Relaxed structures: HfS2 on MoTeS

In the stack, the two sheets are strained by up to about 3% to share a cell.

The stack (Hf13Mo16S42Te16), relaxed in r2SCAN+rVV10:
87
Lattice="13.25 0 0 -6.625 11.4749 0 0 0 23.5453" pbc="T T F"
Te 0 1.913 6.985
Te 3.313 1.913 6.984
Te 6.625 1.913 6.984
Te 9.938 1.912 6.985
Te -1.656 4.781 6.983
Te 1.656 4.781 6.984
Te 4.969 4.781 6.984
Te 8.281 4.781 6.984
Te 0 7.65 6.982
Te 3.313 7.65 6.983
Te 6.625 7.65 6.985
Te -3.313 7.65 6.982
Te -4.969 10.519 6.984
Te -1.656 10.519 6.982
Te 1.657 10.519 6.983
Te 4.969 10.519 6.985
Mo 0 0.001 8.894
Mo 3.314 0.001 8.891
Mo 6.628 0 8.889
Mo 9.939 -0.001 8.893
Mo -1.657 2.868 8.894
Mo 1.656 2.868 8.894
Mo 4.97 2.869 8.893
Mo 8.282 2.869 8.893
Mo -3.314 5.739 8.89
Mo -0.001 5.736 8.89
Mo 3.312 5.735 8.892
Mo 6.624 5.738 8.893
Mo -4.97 8.608 8.891
Mo -1.657 8.607 8.887
Mo 1.657 8.604 8.889
Mo 4.968 8.606 8.893
S -0.001 1.912 10.379
S 3.316 1.913 10.376
S 6.629 1.91 10.375
S 9.937 1.912 10.378
S -1.662 4.784 10.372
S 1.654 4.781 10.374
S 4.967 4.781 10.379
S 8.281 4.785 10.377
S -0.002 7.648 10.362
S 3.31 7.644 10.373
S -3.313 7.653 10.367
S 6.625 7.651 10.377
S -4.966 10.523 10.374
S -1.651 10.52 10.365
S 1.657 10.514 10.369
S 4.971 10.517 10.379
S 11.522 0.759 13.686
S 1.837 1.641 13.688
S 5.403 2.525 13.69
S 8.973 3.404 13.687
S -0.704 4.288 13.691
S 2.862 5.174 13.691
S 6.427 6.053 13.688
S -3.256 6.933 13.697
S 0.313 7.822 13.701
S 3.879 8.708 13.69
S 7.442 9.583 13.69
S -2.243 10.466 13.697
S 1.327 11.355 13.695
Hf 0.309 0.17 15.105
Hf 3.878 1.053 15.105
Hf 7.445 1.936 15.105
Hf 11.012 2.818 15.104
Hf 1.329 3.7 15.105
Hf 4.897 4.583 15.105
Hf 8.463 5.466 15.105
Hf -1.22 6.348 15.107
Hf 2.349 7.23 15.106
Hf 5.915 8.114 15.105
Hf -3.768 8.998 15.107
Hf -0.199 9.88 15.108
Hf 3.369 10.763 15.105
S 5.914 0.464 16.526
S 9.485 1.349 16.526
S -0.199 2.229 16.526
S 3.368 3.112 16.526
S 6.934 3.994 16.526
S -2.747 4.875 16.526
S 0.819 5.761 16.526
S 4.386 6.644 16.526
S 7.954 7.523 16.526
S -1.728 8.408 16.526
S 1.841 9.293 16.526
S 5.406 10.175 16.526
S -4.277 11.057 16.526
